Relaxed structures: Rb2Mg3GeP4

One point defect at a time was put into Rb2Mg3GeP4: H interstitial; He interstitial. The perfect cell has 30 atoms. Its lattice was held, and the atoms relaxed.

Rb2Mg3GeP4 (started in C222), relaxed in PBEsol:
{"group": "C2", "cell": {"a": 5.961, "b": 14.076, "c": 5.964, "beta": 90.0}, "sites": [["Ge", "2b", 0, 0, 0.5], ["Mg", "2a", 0, 0.5, 0], ["Mg", "2a", 0, 0, 0], ["Mg", "2b", 0, 0.5, 0.5], ["P", "4c", 0.2312, 0.1001, 0.7314], ["P", "4c", 0.2312, 0.8999, 0.2685], ["Rb", "4c", 0.25, 0.75, 0.7417]]}

A neutral H interstitial in Rb2Mg3GeP4 (C222), 30-atom cell, relaxed in r2SCAN:
31
Lattice="5.9889 0 -5.9926 -2.9944 -7.1667 -5.9926 -2.9944 7.1667 -5.9926" pbc="T T T"
Mg -2.967 0.029 -14.933
Ge 0.022 0.016 -14.941
Rb 1.519 -3.583 -13.536
P -1.383 -1.385 -13.541
P 1.449 1.396 -13.526
Mg -2.999 -0.011 -11.951
Mg -0.02 0.043 -11.992
Mg 2.999 -7.126 -11.941
Rb -1.596 -3.616 -10.424
P -4.596 -1.385 -10.366
P 1.517 -1.275 -10.442
Rb 1.519 3.593 -10.389
P 1.614 -5.72 -10.331
P -1.383 1.381 -10.345
H 1.334 -2.674 -10.248
Mg -2.991 -0.035 -8.964
Ge -0.054 -0.006 -8.875
Mg 3.061 0.05 -8.902
P -1.589 -5.764 -7.558
P -1.404 -1.446 -7.525
P 4.602 -1.381 -7.53
P 1.405 1.391 -7.546
Rb -1.489 3.601 -7.494
Rb 1.54 -3.607 -7.358
Mg -2.892 0.004 -6.03
Mg 0.037 -0.042 -5.94
Mg 3.014 0.026 -5.929
Rb -1.413 -3.604 -4.393
P -1.38 1.379 -4.378
P 1.444 -1.391 -4.343
Ge 0.03 -0.01 -2.952

A neutral H interstitial in Rb2Mg3GeP4 (C222), 30-atom cell, relaxed in PBEsol:
31
Lattice="5.9606 0 -5.9644 -2.9803 -7.0382 -5.9644 -2.9803 7.0382 -5.9644" pbc="T T T"
Mg -2.956 0.044 -14.864
Ge 0.018 0.024 -14.872
Rb 1.506 -3.518 -13.482
P -1.383 -1.396 -13.485
P 1.438 1.409 -13.46
Mg 2.983 -6.979 -11.885
Mg -2.988 -0.005 -11.898
Mg -0.022 0.031 -11.935
Rb -1.587 -3.545 -10.378
P 1.494 -1.301 -10.378
Rb 1.512 3.539 -10.35
P 1.604 -5.556 -10.281
P -4.581 -1.39 -10.32
P -1.372 1.391 -10.294
H 1.365 -2.737 -10.218
Mg -2.98 -0.035 -8.922
Mg 3.045 0.04 -8.858
Ge -0.053 -0.005 -8.831
P -1.581 -5.605 -7.523
P -1.392 -1.461 -7.495
P 4.581 -1.393 -7.484
P 1.396 1.405 -7.514
Rb -1.477 3.544 -7.455
Rb 1.533 -3.538 -7.315
Mg -2.883 0.008 -5.996
Mg 0.038 -0.04 -5.908
Mg 3 0.029 -5.9
Rb -1.399 -3.535 -4.364
P -1.379 1.394 -4.356
P 1.444 -1.403 -4.323
Ge 0.031 -0.009 -2.934

A neutral He interstitial in Rb2Mg3GeP4 (C222), 30-atom cell, relaxed in r2SCAN:
31
Lattice="5.9889 0 -5.9926 -2.9944 -7.1667 -5.9926 -2.9944 7.1667 -5.9926" pbc="T T T"
Ge 0 -0.035 -14.982
P -1.385 -1.417 -13.589
P 1.394 1.354 -13.596
Rb 1.505 -3.61 -13.542
Mg -2.994 -0.02 -11.985
Mg 0.003 -0.024 -11.985
Mg 2.991 7.143 -11.986
P 1.601 -5.813 -10.374
Rb -1.495 -3.614 -10.436
P -4.604 -1.417 -10.381
P 1.403 -1.405 -10.388
P -1.363 1.349 -10.358
Rb 1.49 3.557 -10.429
Mg -2.987 -0.037 -8.992
Ge 0 -0.036 -8.983
Mg 2.994 0.01 -8.989
Mg -0.007 7.13 -8.986
Rb 1.698 -3.532 -7.712
P -1.631 -5.818 -7.62
P -1.383 -1.433 -7.604
P 4.586 -1.405 -7.59
P 1.38 1.363 -7.59
Rb -1.499 3.553 -7.541
He 0 -3.982 -5.993
Mg 0 -0.051 -5.993
Mg -2.984 -0.025 -5.999
Mg 2.984 -0.025 -5.986
P 1.383 -1.433 -4.382
P -1.38 1.363 -4.396
Rb -1.698 -3.532 -4.274
Ge 0 -0.036 -3.002

A neutral He interstitial in Rb2Mg3GeP4 (C222), 30-atom cell, relaxed in PBEsol:
31
Lattice="5.9606 0 -5.9644 -2.9803 -7.0382 -5.9644 -2.9803 7.0382 -5.9644" pbc="T T T"
Ge 0 -0.034 -14.911
Rb 1.499 -3.545 -13.477
P -1.376 -1.438 -13.526
P 1.386 1.373 -13.535
Mg -2.98 -0.025 -11.929
Mg 0.004 -0.024 -11.929
Mg 2.976 7.015 -11.928
Rb -1.485 -3.549 -10.387
Rb 1.481 3.493 -10.38
P 1.595 -5.665 -10.323
P -4.585 -1.438 -10.331
P 1.398 -1.421 -10.339
P -1.354 1.364 -10.305
Mg -2.974 -0.038 -8.949
Ge 0.001 -0.037 -8.939
Mg 2.98 0.015 -8.947
Mg -0.006 7 -8.944
Rb 1.689 -3.459 -7.67
P -1.627 -5.674 -7.588
P -1.376 -1.451 -7.568
P 4.563 -1.421 -7.554
P 1.37 1.383 -7.554
Rb -1.496 3.489 -7.506
He 0 -3.919 -5.964
Mg 0 -0.05 -5.964
Mg -2.969 -0.021 -5.972
Mg 2.969 -0.021 -5.957
P 1.376 -1.451 -4.36
P -1.37 1.383 -4.375
Rb -1.689 -3.459 -4.259
Ge -0.001 -0.037 -2.99
